Relaxed structures from a DFT study of an O vacancy near the interface of amorphous Al2O3 on β-Ga2O3(-201)

They can include metastable forms and reference structures, such as a clean host or a free molecule. Learned potentials proposed many of the starting structures, and made any amorphous part.

A reaction's end (Al48Ga60HO161, charge +1), relaxed in r2SCAN:
270
Lattice="10.5862 0 0 0.3246 10.5813 0 0 0 25.3893" pbc="T T T"
Al 0.464 9.935 0.021
Ga 6.005 8.64 0.115
Ga 3.685 6.658 0.229
Ga 9.838 2.289 0.327
H 3.601 2.752 0.328
Ga 7.856 0.123 0.421
Ga 1.649 4.291 0.437
O 3.382 4.838 0.849
O 5.451 6.945 0.818
O 3.712 2.002 0.947
O 0.94 2.717 1.08
O 0.371 5.543 1.079
O 7.604 9.071 1.052
O 4.792 10.04 1.092
O 9.597 0.475 1.178
O 6.145 3.985 1.171
O 8.364 6.137 1.178
O 6.61 1.384 1.294
O 2.625 7.71 1.288
O 10.495 8.505 1.316
O 1.854 10.455 1.308
O 8.824 3.402 1.454
Ga 6.498 5.909 2.045
Ga 1.988 1.636 2.229
Ga 4.361 3.902 2.245
Ga 8.704 8.034 2.209
Ga 3.21 9.311 2.161
Ga 1.044 7.209 2.254
Ga 5.167 0.725 2.477
Ga 7.269 2.91 2.46
Ga 9.386 4.955 2.505
Ga 10.841 10.119 2.627
O 2.763 3.234 3.13
O 3.352 0.485 3.224
O 4.967 5.399 3.198
O 7.145 7.368 3.183
O 5.453 2.526 3.31
O 9.901 6.729 3.266
O 7.646 4.651 3.36
O 2.092 6.042 3.41
O 4.309 8.246 3.404
O 1.514 8.862 3.405
O 0.615 1.093 3.491
O 9.282 9.449 3.468
O 8.314 1.768 3.592
O 10.54 3.938 3.578
O 6.507 10.22 3.558
Ga 3.764 6.58 3.989
Ga 1.668 4.381 4.088
Ga 6.01 8.513 4.066
Ga 7.839 0.101 4.198
Ga 9.991 2.287 4.159
Ga 3.193 0.561 5.127
Ga 9.749 6.908 5.149
Ga 5.377 2.661 5.208
Ga 7.55 4.793 5.22
Ga 1.381 8.984 5.26
O 4.903 0.962 5.687
O 7.078 3.092 5.731
O 9.265 5.221 5.713
O 0.859 7.297 5.721
O 3.083 9.464 5.712
O 2.058 1.748 5.938
O 4.218 3.871 5.92
O 1.498 4.514 5.937
O 6.403 5.992 5.948
O 3.662 6.646 5.873
O 5.859 8.722 5.922
O 7.691 0.278 6.019
O 9.865 2.408 6
O 8.598 8.083 5.952
O 10.784 10.192 5.976
Ga 0.504 1.158 6.989
Ga 8.104 2.046 7.028
Ga 2.679 3.276 6.978
Ga 10.284 4.163 6.993
Ga 4.85 5.407 6.954
Ga 1.894 6.261 6.968
Ga 7.052 7.507 6.989
Ga 4.095 8.385 6.953
Ga 9.233 9.608 7.013
Ga 6.253 10.502 6.989
O 2.519 7.816 7.942
O 9.319 0.795 8.012
O 6.536 1.469 7.998
O 0.919 2.919 7.989
O 8.725 3.594 8.007
O 3.108 5.046 7.983
O 0.345 5.682 7.996
O 5.272 7.142 7.984
O 7.457 9.246 8.003
O 4.709 9.919 7.976
O 1.547 0.081 8.2
O 3.728 2.206 8.188
O 5.895 4.333 8.198
O 8.091 6.433 8.213
O 10.277 8.532 8.215
Ga 3.236 0.53 8.769
Ga 5.399 2.666 8.799
Ga 7.573 4.777 8.815
Ga 9.78 6.863 8.806
Ga 1.38 8.986 8.783
Ga 9.198 0.918 9.874
Ga 0.79 3.052 9.858
Ga 2.982 5.16 9.863
Ga 5.172 7.261 9.856
Ga 7.348 9.371 9.871
O 0.314 1.361 10.402
O 2.497 3.472 10.393
O 4.677 5.588 10.43
O 6.867 7.686 10.422
O 9.045 9.81 10.413
O 5.857 0.003 10.603
O 3.119 0.65 10.623
O 8.034 2.123 10.624
O 10.211 4.249 10.619
O 1.822 6.351 10.647
O 4 8.452 10.607
O 1.255 9.102 10.635
O 5.291 2.781 10.655
O 7.469 4.9 10.675
O 9.666 6.997 10.664
Ga 1.352 0.288 11.635
Ga 6.48 1.535 11.647
Ga 4.639 9.992 11.623
Ga 3.529 2.418 11.666
Ga 8.666 3.663 11.658
Ga 5.697 4.535 11.715
Ga 0.259 5.77 11.683
Ga 7.889 6.635 11.718
Ga 2.454 7.879 11.658
Ga 10.084 8.741 11.672
O 1.984 1.817 12.64
O 10.705 10.292 12.631
O 4.73 1.174 12.71
O 6.926 3.297 12.734
O 4.125 3.963 12.666
O 6.322 6.071 12.708
O 8.526 8.178 12.667
O 2.875 9.616 12.664
O 7.518 0.45 12.831
O 9.713 2.584 12.829
O 1.299 4.683 12.844
O 9.116 5.414 12.77
O 0.685 7.536 12.778
O 5.68 8.915 12.824
O 3.46 6.849 12.939
Ga 9.215 0.907 13.351
Ga 0.82 3.009 13.395
Ga 7.362 9.356 13.413
Ga 2.964 5.157 13.459
Ga 5.156 7.277 13.463
Al 2.789 9.729 14.435
Al 4.665 1.204 14.514
Al 6.881 3.373 14.533
Al 9.134 5.484 14.596
Al 0.56 7.633 14.595
O 4.448 10.145 14.941
O 6.294 1.75 14.997
O 1.293 0.243 15.145
O 8.539 3.862 15.075
O 0.186 5.963 15.111
O 9.083 0.978 15.188
O 0.737 2.919 15.224
O 5.66 4.521 15.206
O 2.164 8.227 15.152
O 2.877 5.045 15.267
O 8.01 6.668 15.315
O 5.329 7.367 15.308
O 7.261 9.484 15.253
O 3.522 2.302 15.35
O 9.986 8.745 15.395
Al 6.428 6.062 15.917
Al 1.855 1.714 16.008
Al 7.305 0.662 16.109
Al 4.06 3.888 16.09
Al 9.635 2.721 16.212
Al 5.561 9.043 16.16
Al 10.501 10.345 16.168
Al 1.35 5.14 16.439
Al 8.461 8.28 16.421
Al 2.339 8.294 16.956
O 5.646 0.115 17.064
O 0.107 1.366 17.125
O 7.968 2.237 17.074
O 10.464 4.166 17.188
O 8.721 10.185 17.233
O 1.504 6.766 17.345
O 6.745 8.061 17.331
O 3.947 9.034 17.26
O 2.635 4.148 17.425
O 6.922 5.228 17.389
O 2.607 1.028 17.547
O 1.041 9.444 17.45
O 5.085 3.493 17.666
O 9.308 7.17 17.703
Al 4.09 0.125 17.906
Al 6.964 3.384 18.087
Al 1.08 0.413 18.278
Al 8.204 5.92 18.353
Al 3.795 4.084 18.716
Al 0.324 7.391 18.685
Al 7.784 0.517 18.805
Al 10.204 4.08 18.918
O 8.451 4.234 18.992
Al 6.619 8.243 19.102
O 6.612 1.889 19.173
O 10.7 5.716 19.566
O 2.093 7.873 19.635
O 4.361 0.407 19.668
O 4.156 5.521 19.675
O 7.474 6.779 19.716
O 4.915 8.29 19.718
O 7.531 9.609 19.703
O 9.131 0.66 19.889
O 0.448 2.849 19.868
O 10.296 8.556 19.922
O 1.162 0.154 19.952
O 3.478 2.905 20.001
Al 3.592 7.136 20.121
Al 5.191 2.026 20.262
Al 1.93 3.035 20.818
Al 1.226 9.084 20.834
Al 9.052 9.575 20.845
Al 4.4 9.667 20.782
Al 10.516 1.25 20.891
O 5.799 3.683 20.966
Al 5.02 5.264 21.338
Al 0.321 5.782 21.312
Al 7.983 6.463 21.383
O 1.662 4.618 21.69
O 4.071 6.811 21.82
O 2.905 9.38 21.757
O 9.229 5.203 21.853
O 8.637 8.002 21.918
O 10.603 10.213 21.919
O 5.373 1.444 21.995
O 1.567 1.799 21.963
O 0.898 7.276 22.022
O 6.403 6.199 22.07
O 5.531 9.274 22.081
O 9.483 2.182 22.249
O 8.152 10.518 22.304
Al 6.17 0.024 22.702
Al 5.617 3.103 22.718
O 4.303 4.361 22.804
Al 5.482 7.598 22.821
Al 8.872 3.703 22.904
Al 9.27 0.609 23.202
Al 2.651 4.722 23.177
O 7.152 3.651 23.497
Al 3.092 9.356 23.538
Al 1.747 1.676 23.677
Al 0.962 7.331 23.75
Al 8.627 8.263 23.662
O 6.922 7.91 23.994
O 3.079 0.474 24.067
O 2.116 3.359 24.193
O 4.268 8.119 24.201
O 2.169 6.073 24.254
O 9.847 7.013 24.254
O 1.522 8.915 24.271
O 0.238 1.006 24.361
O 9.733 4.114 24.429
O 9.407 9.706 24.405
O 6.245 10.44 24.462
O 8.226 1.656 24.707
Al 4.553 0.857 25.084
Al 6.65 2.769 25.098
Al 9.542 5.637 25.311

A reaction's end (Al48Ga60HO161, charge +1), relaxed in r2SCAN:
270
Lattice="10.5862 0 0 0.3246 10.5813 0 0 0 25.3893" pbc="T T T"
Al 0.499 9.93 0.035
Ga 3.642 6.628 0.205
Ga 9.853 2.308 0.316
Ga 6.012 8.476 0.291
Ga 1.704 4.214 0.433
Ga 7.973 0.076 0.519
O 3.374 4.838 0.839
O 5.434 6.809 0.807
O 0.994 2.647 1.05
O 0.415 5.506 1.08
O 7.623 9.043 1.058
O 4.764 9.75 1.067
O 9.662 0.482 1.196
O 3.918 1.769 1.155
O 8.4 6.137 1.191
O 6.678 1.353 1.3
O 6.105 4.033 1.333
O 2.601 7.657 1.3
O 10.5 8.491 1.335
O 1.905 10.405 1.295
O 8.871 3.408 1.455
Ga 6.441 5.813 2.138
Ga 2.051 1.578 2.229
Ga 4.358 3.84 2.177
Ga 8.704 7.969 2.232
Ga 3.174 9.209 2.248
Ga 1.038 7.14 2.252
Ga 7.274 2.925 2.414
Ga 5.078 0.826 2.488
Ga 9.402 4.932 2.528
Ga 10.841 10.077 2.66
O 2.777 3.182 3.118
O 7.098 7.355 3.158
O 3.327 0.359 3.285
O 4.914 5.325 3.273
O 9.905 6.706 3.287
O 5.488 2.496 3.365
O 7.687 4.645 3.396
O 2.07 6.003 3.447
O 4.287 8.171 3.445
O 1.503 8.818 3.427
O 9.239 9.446 3.448
O 0.628 1.057 3.481
O 6.453 10.223 3.493
O 8.312 1.761 3.568
O 10.556 3.9 3.585
Ga 3.748 6.509 4.04
Ga 9.994 2.246 4.148
Ga 1.686 4.321 4.093
Ga 5.985 8.518 4.06
Ga 7.78 0.108 4.165
Ga 3.199 0.512 5.167
Ga 5.384 2.639 5.227
Ga 7.563 4.759 5.248
Ga 9.765 6.869 5.175
Ga 1.387 8.947 5.286
O 4.904 0.937 5.713
O 9.28 5.188 5.736
O 0.867 7.264 5.749
O 7.085 3.066 5.76
O 3.082 9.419 5.751
O 2.064 1.716 5.949
O 4.224 3.839 5.949
O 1.51 4.476 5.947
O 3.657 6.612 5.918
O 8.605 8.05 5.949
O 5.864 8.702 5.921
O 7.685 0.251 5.999
O 9.871 2.375 5.994
O 6.409 5.961 5.962
O 10.788 10.164 5.973
Ga 0.505 1.131 6.987
Ga 8.111 2.018 7.028
Ga 2.684 3.246 6.991
Ga 10.298 4.13 6.999
Ga 4.858 5.375 6.972
Ga 1.906 6.227 6.991
Ga 7.056 7.482 6.986
Ga 4.098 8.35 6.982
Ga 9.231 9.584 6.997
Ga 6.257 10.475 6.994
O 9.319 0.767 8.006
O 6.548 1.437 8.01
O 0.923 2.89 7.995
O 8.738 3.563 8.018
O 3.113 5.015 8.003
O 0.353 5.651 8.011
O 5.283 7.12 7.995
O 2.523 7.783 7.977
O 7.463 9.223 7.998
O 4.717 9.889 7.993
O 1.547 0.058 8.204
O 3.732 2.179 8.201
O 5.904 4.308 8.213
O 8.096 6.411 8.216
O 10.275 8.512 8.211
Ga 3.238 0.503 8.773
Ga 5.408 2.638 8.802
Ga 7.585 4.752 8.816
Ga 9.784 6.842 8.805
Ga 1.376 8.965 8.786
Ga 9.194 0.911 9.867
Ga 0.787 3.045 9.86
Ga 2.981 5.15 9.874
Ga 5.173 7.252 9.864
Ga 7.349 9.363 9.866
O 0.308 1.355 10.402
O 2.491 3.462 10.402
O 4.676 5.582 10.438
O 6.867 7.682 10.426
O 9.043 9.806 10.414
O 3.118 0.641 10.625
O 8.033 2.117 10.622
O 10.209 4.244 10.619
O 4.001 8.445 10.61
O 1.251 9.097 10.637
O 6.183 10.575 10.603
O 5.291 2.772 10.657
O 7.469 4.894 10.676
O 1.822 6.345 10.653
O 9.665 6.993 10.663
Ga 1.35 0.283 11.63
Ga 6.479 1.529 11.643
Ga 4.639 9.986 11.622
Ga 3.53 2.41 11.664
Ga 8.664 3.659 11.654
Ga 5.698 4.529 11.714
Ga 0.255 5.769 11.681
Ga 7.889 6.632 11.717
Ga 2.452 7.876 11.657
Ga 10.082 8.739 11.669
O 1.984 1.809 12.642
O 10.703 10.29 12.633
O 4.73 1.171 12.709
O 6.926 3.296 12.731
O 4.125 3.955 12.666
O 6.321 6.069 12.711
O 8.526 8.176 12.669
O 2.875 9.616 12.659
O 7.515 0.45 12.832
O 9.71 2.585 12.826
O 1.296 4.682 12.84
O 9.114 5.415 12.769
O 0.683 7.539 12.774
O 5.677 8.915 12.829
O 3.46 6.849 12.936
Ga 9.212 0.907 13.345
Ga 0.818 3.006 13.384
Ga 2.963 5.155 13.445
Ga 7.361 9.355 13.409
Ga 5.153 7.276 13.463
Al 2.788 9.746 14.424
Al 4.664 1.217 14.511
Al 6.878 3.384 14.526
Al 9.131 5.497 14.592
Al 0.556 7.649 14.586
O 4.445 10.16 14.941
O 6.291 1.765 14.997
O 1.288 0.249 15.145
O 8.533 3.876 15.075
O 10.768 5.981 15.101
O 2.163 8.246 15.135
O 9.072 0.994 15.183
O 0.731 2.919 15.211
O 5.659 4.533 15.201
O 3.521 2.314 15.35
O 2.874 5.055 15.252
O 8.003 6.682 15.308
O 5.324 7.38 15.311
O 7.257 9.497 15.251
O 9.979 8.764 15.382
Al 6.423 6.071 15.906
Al 1.851 1.724 15.997
Al 7.302 0.68 16.105
Al 4.054 3.905 16.085
Al 9.634 2.735 16.203
Al 5.556 9.061 16.158
Al 10.487 10.361 16.16
Al 1.353 5.167 16.423
Al 8.447 8.305 16.404
Al 2.344 8.317 16.931
O 5.645 0.139 17.066
O 0.096 1.374 17.119
O 7.967 2.256 17.084
O 10.468 4.18 17.159
O 8.715 10.208 17.231
O 1.508 6.798 17.308
O 6.741 8.093 17.335
O 3.945 9.058 17.259
O 2.635 4.188 17.418
O 6.918 5.26 17.39
O 2.595 1.041 17.538
O 1.023 9.441 17.451
O 5.082 3.533 17.661
O 9.302 7.207 17.681
Al 4.088 0.159 17.904
Al 6.966 3.427 18.086
Al 1.071 0.421 18.262
Al 8.198 5.966 18.346
Al 0.322 7.459 18.63
Al 3.801 4.165 18.702
Al 7.773 0.572 18.796
Al 10.22 4.127 18.888
O 8.468 4.287 18.985
Al 6.621 8.299 19.1
O 6.608 1.947 19.176
O 0.18 5.761 19.485
O 4.166 5.616 19.634
O 2.073 7.916 19.603
O 4.341 0.486 19.658
O 7.484 6.834 19.715
O 4.923 8.389 19.725
O 7.516 9.666 19.712
O 1.128 0.17 19.936
O 9.108 0.701 19.897
O 0.441 2.889 19.854
O 10.261 8.571 19.921
O 3.471 2.982 19.977
Al 3.595 7.224 20.079
Al 5.173 2.13 20.241
Al 1.928 3.076 20.789
Al 1.192 9.1 20.824
Al 4.376 9.76 20.781
Al 10.515 1.274 20.871
O 5.787 3.799 20.916
Al 9.024 9.629 20.854
Al 0.422 5.887 21.211
Al 5.028 5.375 21.314
Al 8.01 6.531 21.379
O 1.692 4.669 21.654
O 2.865 9.42 21.715
O 9.364 5.324 21.765
O 4.069 6.91 21.773
O 1.578 1.822 21.923
O 10.561 10.248 21.918
O 5.337 1.582 21.961
O 0.924 7.362 22
O 8.612 8.076 21.952
O 6.406 6.349 22.072
O 5.448 9.418 22.15
O 9.528 2.217 22.224
O 7.764 0.006 22.356
Al 6.094 0.185 22.723
Al 5.681 3.232 22.715
Al 9.122 3.819 22.768
O 4.342 4.482 22.804
Al 5.44 7.708 22.819
O 7.365 4.05 23.058
Al 9.242 0.647 23.215
Al 2.666 4.742 23.162
Al 3.02 9.297 23.479
Al 1.704 1.7 23.641
Al 0.916 7.322 23.735
Al 8.595 8.319 23.692
H 7.216 4.433 23.934
O 6.849 8.125 24.029
O 2.936 0.413 24.064
O 2.095 3.369 24.131
O 2.14 6.085 24.218
O 9.801 7.015 24.245
O 4.201 8.097 24.179
O 0.213 1.028 24.349
O 1.477 8.896 24.262
O 9.767 4.139 24.401
O 9.413 9.719 24.438
O 5.758 0.403 24.48
O 8.235 1.609 24.668
Al 6.457 2.159 25.001
Al 4.165 0.528 25.306
Al 9.586 5.639 25.34

A reaction's end (Al48Ga60HO161, charge +1), relaxed in r2SCAN:
270
Lattice="10.5862 0 0 0.3246 10.5813 0 0 0 25.3893" pbc="T T T"
Al 0.515 9.943 0.055
Ga 3.667 6.625 0.22
Ga 5.962 8.57 0.247
Ga 9.904 2.303 0.324
Ga 1.71 4.23 0.471
Ga 8.01 0.122 0.626
O 3.401 4.823 0.823
O 5.463 6.825 0.751
O 7.65 9.055 1.02
O 1.008 2.658 1.076
O 0.411 5.501 1.071
O 9.705 0.505 1.22
O 3.924 1.916 1.151
O 6.205 3.984 1.16
O 8.404 6.118 1.166
O 4.848 9.759 1.204
O 6.68 1.353 1.276
O 2.614 7.657 1.292
O 10.515 8.494 1.325
O 1.899 10.402 1.316
O 8.784 3.365 1.38
Ga 4.345 3.73 2.127
Ga 6.462 5.837 2.064
Ga 2.082 1.557 2.225
Ga 8.712 7.984 2.212
Ga 3.256 9.218 2.185
Ga 5.09 0.697 2.305
Ga 1.057 7.161 2.272
Ga 7.265 2.858 2.502
Ga 9.382 4.921 2.482
Ga 10.891 10.066 2.674
O 2.764 3.168 3.144
O 7.112 7.347 3.133
O 4.945 5.269 3.15
O 3.345 0.372 3.257
O 5.5 2.484 3.304
O 9.903 6.693 3.267
O 7.665 4.614 3.353
O 2.087 5.979 3.423
O 1.516 8.791 3.431
O 9.26 9.443 3.432
O 0.659 1.046 3.502
O 10.528 3.884 3.54
O 4.292 8.127 3.451
O 6.467 10.226 3.509
O 8.347 1.723 3.577
Ga 3.787 6.447 3.996
Ga 5.987 8.516 4.032
Ga 1.661 4.312 4.076
Ga 7.791 0.075 4.178
Ga 10.023 2.226 4.158
Ga 3.208 0.508 5.13
Ga 5.379 2.62 5.176
Ga 7.562 4.745 5.221
Ga 9.764 6.859 5.155
Ga 1.402 8.928 5.284
O 4.905 0.934 5.708
O 7.084 3.047 5.722
O 9.278 5.173 5.708
O 0.868 7.245 5.736
O 3.093 9.418 5.74
O 2.071 1.695 5.95
O 4.23 3.822 5.924
O 1.497 4.457 5.931
O 6.412 5.948 5.937
O 3.668 6.577 5.883
O 8.612 8.042 5.939
O 5.872 8.691 5.908
O 7.695 0.241 6.005
O 9.877 2.366 5.995
O 10.797 10.145 5.975
Ga 0.514 1.115 6.989
Ga 8.109 2.008 7.017
Ga 2.69 3.227 6.973
Ga 10.297 4.119 6.99
Ga 4.86 5.359 6.951
Ga 1.909 6.208 6.969
Ga 7.059 7.473 6.968
Ga 4.109 8.338 6.953
Ga 9.239 9.572 7
Ga 6.258 10.468 6.983
O 9.324 0.76 8.004
O 6.551 1.429 8.004
O 0.924 2.879 7.991
O 8.731 3.557 8.003
O 3.112 4.998 7.987
O 0.353 5.639 8
O 5.285 7.106 7.977
O 2.53 7.768 7.951
O 7.467 9.212 7.992
O 4.724 9.874 7.987
O 1.551 0.043 8.209
O 3.732 2.171 8.2
O 5.903 4.298 8.2
O 8.096 6.402 8.204
O 10.281 8.499 8.213
Ga 3.245 0.49 8.766
Ga 5.408 2.63 8.793
Ga 7.582 4.745 8.809
Ga 9.785 6.828 8.799
Ga 1.388 8.945 8.78
Ga 5.171 7.245 9.847
Ga 9.195 0.902 9.863
Ga 0.787 3.035 9.854
Ga 2.979 5.141 9.86
Ga 7.347 9.354 9.858
O 0.307 1.348 10.405
O 2.489 3.458 10.401
O 4.673 5.576 10.428
O 6.863 7.673 10.42
O 9.04 9.798 10.412
O 3.118 0.633 10.623
O 8.034 2.108 10.623
O 10.21 4.234 10.619
O 1.822 6.335 10.649
O 4 8.435 10.606
O 1.252 9.085 10.633
O 6.183 10.567 10.602
O 5.292 2.767 10.652
O 7.468 4.887 10.67
O 9.663 6.982 10.659
Ga 1.349 0.275 11.628
Ga 6.478 1.522 11.64
Ga 4.637 9.979 11.618
Ga 3.528 2.405 11.661
Ga 8.663 3.651 11.653
Ga 5.694 4.524 11.707
Ga 0.254 5.76 11.679
Ga 7.886 6.625 11.713
Ga 2.451 7.867 11.655
Ga 10.08 8.731 11.664
O 1.982 1.803 12.643
O 10.701 10.282 12.633
O 4.729 1.169 12.708
O 6.925 3.293 12.73
O 4.123 3.952 12.665
O 6.318 6.062 12.708
O 8.523 8.17 12.667
O 2.872 9.608 12.661
O 7.512 0.446 12.835
O 9.706 2.58 12.833
O 1.291 4.678 12.847
O 9.111 5.409 12.773
O 0.679 7.532 12.775
O 5.674 8.911 12.829
O 3.455 6.844 12.94
Ga 9.211 0.9 13.347
Ga 0.815 3 13.387
Ga 2.96 5.149 13.449
Ga 7.359 9.35 13.409
Ga 5.151 7.271 13.46
Al 2.783 9.739 14.428
Al 4.658 1.216 14.509
Al 6.874 3.381 14.524
Al 9.127 5.494 14.597
Al 0.548 7.649 14.586
O 4.44 10.159 14.941
O 6.286 1.764 15.001
O 1.284 0.246 15.15
O 8.526 3.874 15.086
O 10.763 5.983 15.113
O 2.152 8.241 15.147
O 9.068 0.991 15.187
O 0.725 2.92 15.219
O 5.654 4.527 15.207
O 2.868 5.055 15.259
O 8.001 6.679 15.319
O 5.322 7.379 15.31
O 7.252 9.496 15.254
O 3.515 2.312 15.355
O 9.974 8.761 15.393
Al 6.417 6.069 15.906
Al 1.844 1.721 16.002
Al 7.297 0.674 16.104
Al 4.048 3.904 16.088
Al 9.632 2.736 16.212
Al 5.548 9.061 16.158
Al 10.484 10.36 16.168
Al 1.344 5.172 16.436
Al 8.443 8.305 16.418
Al 2.328 8.32 16.945
O 5.638 0.14 17.069
O 0.09 1.377 17.125
O 7.963 2.247 17.1
O 10.462 4.189 17.177
O 8.71 10.206 17.235
O 1.496 6.798 17.35
O 6.734 8.1 17.343
O 3.931 9.064 17.253
O 2.628 4.193 17.428
O 6.895 5.269 17.4
O 2.587 1.049 17.547
O 1.017 9.451 17.462
O 5.073 3.526 17.673
O 9.286 7.213 17.711
Al 4.079 0.16 17.902
Al 6.958 3.431 18.086
Al 1.062 0.429 18.279
Al 8.166 5.981 18.368
Al 3.792 4.161 18.709
Al 0.307 7.457 18.673
Al 7.776 0.584 18.792
Al 10.191 4.145 18.904
O 8.44 4.294 18.989
Al 6.601 8.314 19.107
O 6.601 1.953 19.188
O 10.694 5.777 19.556
O 2.081 7.939 19.645
O 4.334 0.484 19.664
O 4.165 5.597 19.659
O 7.444 6.843 19.74
O 4.888 8.376 19.696
O 7.511 9.68 19.72
O 9.115 0.712 19.891
O 0.426 2.909 19.854
O 10.272 8.599 19.934
O 1.141 0.188 19.955
O 3.469 2.994 20.006
Al 3.585 7.202 20.098
Al 5.166 2.13 20.241
Al 1.905 3.114 20.796
Al 4.323 9.736 20.756
Al 10.503 1.302 20.887
Al 1.202 9.122 20.866
Al 9.042 9.633 20.85
O 5.815 3.795 20.964
Al 5.025 5.368 21.337
Al 0.317 5.866 21.298
Al 7.969 6.543 21.408
O 1.653 4.696 21.674
O 9.228 5.278 21.85
O 4.075 6.905 21.794
O 2.876 9.472 21.793
O 1.528 1.867 21.925
O 10.576 10.268 21.927
O 5.357 1.569 21.964
O 0.89 7.361 22.017
O 8.619 8.074 21.958
O 5.476 9.358 22.048
O 6.399 6.294 22.131
O 9.467 2.228 22.25
O 8.129 10.579 22.327
Al 6.128 0.107 22.545
Al 5.634 3.224 22.72
O 4.303 4.46 22.797
Al 5.451 7.702 22.842
Al 8.903 3.77 22.879
Al 9.25 0.654 23.228
Al 2.644 4.796 23.165
O 7.192 3.715 23.506
Al 1.677 1.769 23.637
Al 3.124 9.48 23.581
Al 0.986 7.409 23.747
Al 8.62 8.334 23.71
O 6.876 8.125 24.017
O 3.05 0.654 24.05
O 2.079 3.427 24.149
O 2.2 6.159 24.222
O 4.267 8.203 24.204
O 5.731 0.185 24.331
O 9.865 7.061 24.256
O 1.549 8.992 24.27
O 0.212 1.071 24.361
O 9.747 4.136 24.416
O 9.442 9.749 24.438
H 6.513 0.707 24.588
O 8.193 1.61 24.703
Al 4.443 1.52 24.857
Al 6.832 2.933 25.151
Al 9.604 5.665 25.303
